Relaxed surfaces of KAsSn (P63mc)

Miller indices refer to the conventional cell with roughly a = 4.1 Å, c = 12.7 Å. A slab's termination, or an adsorbate's site, needn't be the most stable one. Unless it was free, the lattice is the bulk crystal's, which may come from another functional.

A (0001) slab (4 As, 4 K and 4 Sn atoms), relaxed in r2SCAN+rVV10 with the first 4 atoms held:
12
Lattice="4.1151 0 0 0 7.1276 0 0 0 28.2424" pbc="T T F"
K 0 2.376 14.121
K 2.058 5.94 14.121
As 2.058 1.188 16.382
As 0 4.752 16.382
K 2.058 1.248 8.151
As 2.058 5.899 10.041
As 0 2.4 10.171
Sn 2.058 3.606 11.434
Sn 0 7.075 11.391
Sn 0 0.043 17.741
Sn 2.058 3.533 17.653
K 0 4.699 20.105

A (10-10) slab (8 As, 8 K and 8 Sn atoms), relaxed in r2SCAN+rVV10:
24
Lattice="4.1151 0 0 0 12.6824 0 0 0 29.8151" pbc="T T F"
Sn 0 10.061 8.444
K 2.058 0.426 8.749
As 2.058 8.415 8.844
K 0 5.974 9.832
As 0 2.452 10.1
Sn 2.058 9.839 11.254
Sn 2.058 3.481 11.438
K 0 0.068 12.411
As 0 8.437 12.372
K 2.058 6.182 13.693
As 2.058 2.198 13.874
Sn 0 9.812 14.721
Sn 0 3.47 15.094
As 2.058 8.539 15.941
K 2.058 12.523 16.122
As 0 2.096 17.443
K 0 6.409 17.404
Sn 2.058 9.822 18.377
Sn 2.058 3.497 18.562
As 0 8.794 19.715
K 0 12.316 19.983
As 2.058 2.073 20.971
K 2.058 6.767 21.066
Sn 0 3.719 21.371

A (0001) slab (2 As, 2 K and 2 Sn atoms), relaxed in r2SCAN+rVV10 with the first 3 atoms held:
6
Lattice="4.1151 0 0 -2.0576 3.5638 0 0 0 25.4811" pbc="T T F"
As 0 2.376 10.041
Sn 0 0 11.36
K 0 2.376 14.121
K 2.058 1.188 7.859
As 2.058 1.188 16.277
Sn 0 0 17.6

A (11-20) slab (10 As, 10 K and 10 Sn atoms), relaxed in r2SCAN+rVV10:
30
Lattice="7.1276 0 0 0 12.6824 0 0 0 23.7902" pbc="T T F"
K 4.528 6.169 7.37
K 2.599 12.51 7.37
As 4.698 2.353 7.657
As 2.429 8.694 7.657
Sn 6.717 3.667 8.52
Sn 0.411 10.008 8.52
K 5.834 0.121 9.781
As 1.311 2.034 9.771
Sn 3.541 3.588 9.787
K 1.294 6.462 9.781
As 5.817 8.375 9.771
Sn 3.586 9.93 9.787
As 4.721 2.302 11.895
Sn 0.101 3.428 11.895
K 4.756 6.152 11.895
As 2.407 8.643 11.895
Sn 7.026 9.769 11.895
K 2.372 12.493 11.895
K 5.834 0.121 14.009
As 1.311 2.034 14.019
Sn 3.541 3.588 14.003
K 1.294 6.462 14.009
As 5.817 8.375 14.019
Sn 3.586 9.93 14.003
Sn 6.717 3.667 15.27
Sn 0.411 10.008 15.27
As 4.698 2.353 16.134
As 2.429 8.694 16.134
K 4.528 6.169 16.42
K 2.599 12.51 16.42

A (10-11) slab (20 As, 20 K and 20 Sn atoms), relaxed in r2SCAN+rVV10 with the first 30 atoms held:
60
Lattice="8.2302 0 0 2.0576 13.1736 0 0 0 32.7145" pbc="T T F"
Sn 2.058 8.556 12.751
Sn 6.173 8.556 12.751
As 2.058 0.539 12.966
As 6.173 0.539 12.966
As 4.115 6.965 13.538
As 8.23 6.965 13.538
K 2.058 4.467 14.07
K 6.173 4.467 14.07
Sn 4.115 1.488 14.467
Sn 8.23 1.488 14.467
K 4.115 10.893 14.642
K 8.23 10.893 14.642
Sn 4.115 7.592 16.182
Sn 8.23 7.592 16.182
As 2.058 12.749 16.397
As 6.173 12.749 16.397
As 2.058 6.001 16.969
As 6.173 6.001 16.969
K 4.115 3.503 17.501
K 8.23 3.503 17.501
Sn 2.058 0.524 17.898
Sn 6.173 0.524 17.898
K 2.058 9.929 18.073
K 6.173 9.929 18.073
Sn 2.058 6.628 19.613
Sn 6.173 6.628 19.613
As 4.115 11.784 19.828
As 8.23 11.784 19.828
As 4.115 5.037 20.4
As 8.23 5.037 20.4
K 2.063 1.637 7.268
As 4.157 2.014 9.485
As 8.196 2.017 9.482
As 2.063 7.794 10.06
As 6.172 7.801 10.06
Sn 4.115 9.486 10.067
Sn 8.235 9.476 10.079
K 4.123 5.32 10.41
K 8.227 5.324 10.407
K 2.04 12.29 10.913
K 6.191 12.286 10.915
Sn 2.061 2.48 11.049
Sn 6.177 2.548 11.109
K 2.065 2.587 21.088
K 6.165 2.633 21.207
Sn 2.045 12.775 21.339
Sn 6.188 12.708 21.389
K 4.067 8.878 21.568
K 8.264 8.879 21.568
Sn 4.077 5.63 23.083
Sn 8.264 5.621 23.085
As 6.156 10.69 23.348
As 2.054 10.788 23.307
As 2.057 4.203 23.991
As 6.17 4.311 24.107
Sn 8.2 12.273 24.051
Sn 4.121 12.156 24.266
K 4.121 1.985 24.847
K 8.218 1.951 24.758
K 6.164 7.593 25.092

A (10-11) slab (20 As, 20 K and 20 Sn atoms), relaxed in r2SCAN+rVV10 with the first 30 atoms held:
60
Lattice="8.2302 0 0 2.0576 13.1736 0 0 0 32.7145" pbc="T T F"
Sn 2.058 8.556 12.751
Sn 6.173 8.556 12.751
As 2.058 0.539 12.966
As 6.173 0.539 12.966
As 4.115 6.965 13.538
As 8.23 6.965 13.538
K 2.058 4.467 14.07
K 6.173 4.467 14.07
Sn 4.115 1.488 14.467
Sn 8.23 1.488 14.467
K 4.115 10.893 14.642
K 8.23 10.893 14.642
Sn 4.115 7.592 16.182
Sn 8.23 7.592 16.182
As 2.058 12.749 16.397
As 6.173 12.749 16.397
As 2.058 6.001 16.969
As 6.173 6.001 16.969
K 4.115 3.503 17.501
K 8.23 3.503 17.501
Sn 2.058 0.524 17.898
Sn 6.173 0.524 17.898
K 2.058 9.929 18.073
K 6.173 9.929 18.073
Sn 2.058 6.628 19.613
Sn 6.173 6.628 19.613
As 4.115 11.784 19.828
As 8.23 11.784 19.828
As 4.115 5.037 20.4
As 8.23 5.037 20.4
K 2.058 1.642 7.269
As 4.159 2.021 9.481
As 8.186 2.026 9.479
As 2.062 7.796 10.063
As 6.168 7.804 10.063
Sn 4.112 9.493 10.071
Sn 8.233 9.48 10.095
K 4.12 5.325 10.412
K 8.224 5.33 10.411
K 2.037 12.291 10.916
K 6.193 12.287 10.918
Sn 2.057 2.462 11.039
Sn 6.173 2.556 11.122
K 2.064 2.581 21.094
K 6.166 2.624 21.198
Sn 6.181 12.703 21.401
Sn 2.05 12.77 21.351
K 4.075 8.881 21.561
K 8.269 8.882 21.561
Sn 4.079 5.628 23.081
Sn 8.267 5.624 23.081
As 6.168 10.681 23.348
As 2.059 10.775 23.304
As 2.059 4.208 23.994
As 6.173 4.317 24.102
Sn 8.211 12.239 24.103
Sn 4.13 12.195 24.188
K 8.22 1.95 24.753
K 4.125 1.98 24.831
K 6.172 7.6 25.088
